Relaxed structures: Pnma IrSi(101) on Fm-3m Ag(111)

3 cells of IrSi(101) on 12 of Ag(111), with [10-1] along [01-1]; the film is strained by +3.9% and +2.6% in the plane and −2.5% along its normal. The learned potential PET-MAD placed the film on the substrate, for up to three pairs of terminations. DFT then relaxed up to 6 Å on each side of the interface, with the rest of the substrate held and the rest of the film rigid, and the same atoms of each slab alone.

The interface (60 Ag, 36 Ir and 36 Si atoms), relaxed in r2SCAN+rVV10:
132
Lattice="-4.3303 -7.5003 0 8.6606 -5.0002 0 0 0 35.84" pbc="T T F"
Ag 4.332 -10.835 6.824
Ag 0.001 -8.335 6.824
Ag 2.888 -8.335 6.824
Ag 5.775 -8.335 6.824
Ag -1.442 -5.835 6.824
Ag 1.445 -5.835 6.824
Ag 4.332 -5.835 6.824
Ag 7.218 -5.835 6.824
Ag 0.001 -3.334 6.824
Ag 2.888 -3.334 6.824
Ag 5.775 -3.334 6.824
Ag 1.445 -0.834 6.824
Ag 2.888 -10.004 9.183
Ag -1.442 -7.504 9.183
Ag 1.445 -7.504 9.183
Ag 4.331 -7.504 9.183
Ag -2.886 -5.004 9.183
Ag 0.001 -5.004 9.183
Ag 2.888 -5.004 9.183
Ag 5.775 -5.004 9.183
Ag -1.442 -2.504 9.183
Ag 1.445 -2.504 9.183
Ag 4.331 -2.504 9.183
Ag 0.001 -0.004 9.183
Ag 1.443 -9.167 11.533
Ag 4.33 -9.167 11.533
Ag -2.887 -6.667 11.533
Ag 0 -6.667 11.533
Ag 2.887 -6.667 11.533
Ag 5.774 -6.667 11.533
Ag -1.443 -4.167 11.533
Ag 1.443 -4.167 11.533
Ag 4.33 -4.167 11.533
Ag 7.217 -4.167 11.533
Ag 0 -1.667 11.533
Ag 2.887 -1.667 11.533
Ag 5.769 -8.341 13.841
Ag 0.034 -3.353 13.85
Ag 2.902 -3.315 13.84
Ag 1.447 -10.808 13.942
Ag 4.297 -10.816 13.94
Ag 2.87 -8.362 13.906
Ag -2.89 -8.294 13.875
Ag -0.016 -8.322 13.909
Ag 1.42 -5.858 13.869
Ag -1.459 -5.826 13.91
Ag 4.347 -5.805 13.87
Ag 7.215 -5.823 13.891
Ag 4.333 -7.486 16.131
Ag 2.797 -4.957 16.124
Ag -1.372 -2.567 16.112
Ag 1.492 -2.398 16.154
Ag -0.033 -9.973 16.292
Ag 5.729 -9.992 16.259
Ag -4.302 -7.507 16.273
Ag -1.446 -7.476 16.317
Ag 1.455 -7.526 16.258
Ag -0.032 -5.062 16.287
Ag 5.811 -4.948 16.316
Ag 2.873 -10.011 16.588
Si 6.619 -6.552 18.237
Si 4.053 -5.078 18.234
Si 0.861 -3.587 18.183
Si -0.79 -6.441 18.619
Si 4.81 -9.9 18.715
Si 2.07 -8.32 18.703
Ir 1.742 -5.916 18.695
Ir -1.609 -3.977 18.687
Ir -2.107 -8.725 18.78
Ir 3.58 -12.01 18.87
Ir 0.859 -10.445 18.865
Ir 4.395 -7.451 18.916
Ir 0.302 -7.825 20.364
Ir -2.531 -6.188 20.362
Ir 3.191 -9.534 20.522
Ir 6.933 -6.625 20.538
Ir 3.851 -4.846 20.538
Ir 1.033 -3.278 20.457
Si 3.387 -2.481 20.46
Si 0.552 -0.843 20.459
Si 6.238 -4.266 20.607
Si 1.518 -5.767 21.079
Si -1.363 -4.104 21.073
Si 4.401 -7.446 21.262
Si 4.918 -9.988 22.076
Si 1.942 -8.267 22.08
Si -0.895 -6.622 22.064
Si 1.561 -2.368 22.638
Ir -0.473 -9.094 22.749
Ir -3.247 -7.492 22.748
Si 7.385 -5.665 22.669
Si 4.454 -3.974 22.669
Ir 2.448 -10.83 22.788
Ir 6.137 -7.935 22.8
Ir 3.114 -6.188 22.803
Ir 0.288 -4.569 22.765
Ir 5.63 -5.324 24.44
Ir 2.743 -3.657 24.44
Ir -0.144 -1.99 24.44
Ir 4.903 -9.905 24.465
Ir 2.016 -8.239 24.465
Ir -0.871 -6.572 24.465
Si 4.333 -7.564 24.592
Si 1.446 -5.897 24.592
Si -1.441 -4.231 24.592
Si 2.491 -10.761 25.168
Si -0.396 -9.095 25.168
Si -3.283 -7.428 25.168
Si 7.285 -5.793 26.115
Si 4.399 -4.127 26.115
Si 1.512 -2.46 26.115
Si 5.421 -9.014 26.724
Si 2.535 -7.347 26.724
Ir 4.887 -6.591 26.709
Si -0.352 -5.68 26.724
Ir 2.001 -4.925 26.709
Ir -0.886 -3.258 26.709
Ir 4.159 -11.201 26.815
Ir 1.272 -9.534 26.815
Ir -1.615 -7.868 26.815
Ir 3.704 -8.656 28.326
Ir 0.817 -6.989 28.326
Ir -2.07 -5.322 28.326
Ir 7.284 -5.79 28.47
Ir 4.397 -4.123 28.47
Ir 1.51 -2.456 28.47
Si 2.469 -10.797 28.569
Si -0.418 -9.131 28.569
Si -3.304 -7.464 28.569
Si 4.902 -6.594 29.038
Si 2.015 -4.928 29.038
Si -0.872 -3.261 29.038

The strained slab of Pnma IrSi(101) alone (36 Ir and 36 Si atoms), relaxed in r2SCAN+rVV10:
72
Lattice="-4.3303 -7.5003 0 8.6606 -5.0002 0 0 0 24" pbc="T T F"
Si 4.34 -5.084 6.538
Si 6.765 -6.57 6.574
Si 2.061 -8.284 6.923
Si 2.595 -3.44 6.88
Si 4.768 -9.874 7.029
Ir -1.756 -3.954 7.137
Ir 0.76 -10.359 7.219
Ir 4.393 -7.389 7.164
Si -0.647 -6.28 7.205
Ir 1.844 -5.858 7.185
Ir 3.556 -11.982 7.311
Ir -1.816 -8.58 7.412
Ir 3.162 -9.43 8.83
Ir 0.511 -7.825 8.823
Ir -2.594 -6.14 8.761
Ir 1.119 -3.232 8.782
Si 0.563 -0.83 8.82
Ir 6.873 -6.591 8.92
Ir 3.9 -4.793 8.923
Si 6.256 -4.165 8.969
Si 3.511 -2.422 9.047
Si -1.352 -4.048 9.437
Si 4.465 -7.36 9.537
Si 1.564 -5.724 9.52
Si -0.875 -6.598 10.412
Si 4.893 -9.91 10.454
Si 2.069 -8.193 10.528
Si 7.407 -5.631 11.032
Si 1.564 -2.335 10.99
Ir -3.243 -7.468 11.13
Ir 0.281 -4.508 11.118
Si 4.508 -3.926 11.085
Ir 2.504 -10.765 11.164
Ir -0.447 -9.028 11.184
Ir 6.132 -7.892 11.189
Ir 3.217 -6.145 11.203
Ir 5.666 -5.274 12.831
Ir 2.779 -3.607 12.831
Ir -0.108 -1.94 12.831
Ir 4.939 -9.855 12.856
Ir 2.052 -8.189 12.856
Ir -0.835 -6.522 12.856
Si 4.369 -7.514 12.983
Si 1.482 -5.847 12.983
Si -1.405 -4.181 12.983
Si 2.527 -10.711 13.559
Si -0.36 -9.045 13.559
Si -3.247 -7.378 13.559
Si 7.321 -5.744 14.506
Si 4.434 -4.077 14.506
Si 1.548 -2.41 14.506
Si 5.457 -8.963 15.114
Si 2.571 -7.297 15.114
Ir 4.923 -6.541 15.099
Si -0.316 -5.63 15.114
Ir 2.036 -4.875 15.099
Ir -0.85 -3.208 15.099
Ir 4.195 -11.151 15.205
Ir 1.308 -9.484 15.205
Ir -1.579 -7.817 15.205
Ir 3.74 -8.606 16.717
Ir 0.853 -6.939 16.717
Ir -2.034 -5.272 16.717
Ir 7.32 -5.74 16.861
Ir 4.433 -4.073 16.861
Ir 1.546 -2.406 16.861
Si 2.505 -10.748 16.959
Si -0.382 -9.081 16.959
Si -3.268 -7.414 16.959
Si 4.938 -6.544 17.429
Si 2.051 -4.878 17.429
Si -0.836 -3.211 17.429
